Relaxed surfaces of Sr3Ir2O9 (R-3c)

Miller indices refer to the conventional cell with roughly a = 9.8 Å, c = 13.7 Å. A slab's termination, or an adsorbate's site, needn't be the most stable one. Unless it was free, the lattice is the bulk crystal's, which may come from another functional.

A (01-15) slab (12 Ir, 54 O and 18 Sr atoms), relaxed in r2SCAN with the first 36 atoms held:
84
Lattice="9.6579 0 0 4.8289 14.6514 0 0 0 24.4157" pbc="T T F"
O 8.02 7.026 10.72
Sr 3.213 7.051 10.702
O 8.823 14.378 10.693
O 13.739 14.461 10.675
O 10.493 5.703 11.148
Sr 6.445 13.03 11.138
O 11.296 13.055 11.121
O 5.577 5.62 11.165
Ir 9.658 7.307 11.528
Ir 9.658 1.47 11.6
O 3.334 4.388 11.564
Sr 8.061 4.388 11.564
O 4.026 11.749 11.562
O 8.855 11.679 11.566
O 10.493 3.074 11.98
O 5.577 3.156 11.963
O 6.467 10.373 12.007
Sr 11.274 10.398 11.99
Sr 3.213 1.725 12.426
O 8.02 1.75 12.408
O 3.994 9.049 12.435
O 8.91 8.967 12.453
O 5.632 0.444 12.849
Ir 4.829 10.654 12.815
O 0.803 0.374 12.854
Ir 4.829 4.816 12.888
Sr 6.426 7.735 12.852
O 11.153 7.735 12.852
O 3.994 6.421 13.268
O 8.91 6.503 13.25
O 8.02 13.72 13.295
Sr 12.871 13.745 13.277
O 6.467 5.097 13.696
Sr 11.274 5.072 13.713
O 5.577 12.314 13.74
O 10.493 12.396 13.723
O 4.208 10.981 7.502
O 1.12 1.667 7.806
O 6.868 9.559 7.873
O 8.103 0.359 8.118
Ir 5.147 9.653 8.123
Sr 3.199 0.104 8.441
O 5.647 13.668 8.632
O 10.357 13.742 8.743
Ir 9.698 0.672 8.915
O 3.795 5.045 9.039
O 4.344 8.406 9.038
Sr 12.644 12.621 9.022
O 8.113 12.326 9.206
O 6.439 3.661 9.428
Sr 1.691 3.547 9.599
O 10.594 11.127 9.614
O 4.003 2.376 9.727
Sr 8.448 9.866 9.836
O 9.002 2.343 9.917
Ir 4.824 4.018 10.166
Ir 9.687 12.732 10.213
O 1.522 1.04 10.35
O 10.565 8.352 10.281
Sr 6.352 1.037 10.451
Sr 8.094 11.068 14.02
O 12.947 11.079 14.046
O 3.923 3.765 14.13
Ir 9.657 8.105 14.247
Ir 9.631 14.016 14.212
Sr 6.058 2.235 14.537
O 5.475 9.788 14.508
O 10.469 9.747 14.699
O 3.926 0.964 14.828
Sr 3.127 8.575 14.815
O 8.038 8.465 14.983
O 11.158 14.456 15.244
O 10.138 3.66 15.324
O 10.685 7.076 15.376
Sr 6.683 14.127 15.411
Ir 4.746 11.456 15.497
O 8.91 12.934 15.651
O 13.604 13.104 15.76
Sr 11.244 11.992 16.009
Ir 9.339 2.438 16.274
O 6.314 11.77 16.339
O 7.618 2.537 16.526
O 3.662 10.455 16.602
O 0.622 1.123 16.921

A (01-15) slab (12 Ir, 54 O and 18 Sr atoms), relaxed in r2SCAN with the first 36 atoms held:
84
Lattice="9.6579 0 0 4.8289 14.6514 0 0 0 24.4157" pbc="T T F"
Sr 3.213 7.051 9.449
O 8.823 14.378 9.439
O 13.739 14.461 9.422
O 8.02 7.026 9.466
O 5.577 5.62 9.912
O 10.493 5.703 9.894
Sr 6.445 13.03 9.885
O 11.296 13.055 9.867
Ir 9.658 1.47 10.347
O 3.334 4.388 10.31
Sr 8.061 4.388 10.31
Ir 9.658 7.307 10.274
O 4.026 11.749 10.308
O 8.855 11.679 10.312
O 10.493 3.074 10.727
O 5.577 3.156 10.709
Sr 11.274 10.398 10.736
O 6.467 10.373 10.754
Sr 3.213 1.725 11.172
O 8.02 1.75 11.155
O 3.994 9.049 11.182
O 8.91 8.967 11.199
O 0.803 0.374 11.6
O 5.632 0.444 11.596
Ir 4.829 4.816 11.634
Sr 6.426 7.735 11.598
O 11.153 7.735 11.598
Ir 4.829 10.654 11.562
O 3.994 6.421 12.014
O 8.91 6.503 11.997
O 8.02 13.72 12.041
Sr 12.871 13.745 12.024
O 6.467 5.097 12.442
Sr 11.274 5.072 12.46
O 5.577 12.314 12.487
O 10.493 12.396 12.469
O 4.188 11.007 6.202
O 1.124 1.667 6.555
O 6.832 9.566 6.646
O 8.113 0.356 6.856
Ir 5.109 9.69 6.871
Sr 3.2 0.107 7.187
O 5.649 13.665 7.385
O 10.357 13.746 7.485
Ir 9.702 0.671 7.663
O 3.796 5.048 7.786
O 4.279 8.483 7.812
Sr 12.639 12.625 7.76
O 8.115 12.326 7.949
O 6.44 3.664 8.175
Sr 1.693 3.548 8.344
O 10.593 11.126 8.356
O 4.004 2.378 8.472
Sr 8.449 9.866 8.58
O 9.002 2.34 8.663
Ir 4.825 4.018 8.913
O 10.562 8.351 9.025
Ir 9.686 12.734 8.956
O 1.525 1.043 9.101
Sr 6.348 1.031 9.209
Sr 8.093 11.069 12.752
O 12.942 11.077 12.786
O 3.927 3.763 12.879
Ir 9.655 8.106 12.993
Ir 9.63 14.01 12.96
Sr 6.05 2.24 13.281
O 5.472 9.791 13.256
O 10.468 9.746 13.445
O 3.921 0.953 13.584
Sr 3.127 8.57 13.558
O 8.035 8.461 13.726
O 11.145 14.46 13.999
O 10.225 3.592 14.063
O 10.681 7.074 14.121
Ir 4.734 11.454 14.241
Sr 6.685 14.115 14.164
O 8.897 12.917 14.394
O 13.588 13.104 14.501
Sr 11.234 11.987 14.762
Ir 9.386 2.399 15.016
O 6.288 11.772 15.107
O 7.662 2.526 15.225
O 3.647 10.449 15.34
O 0.642 1.091 15.711
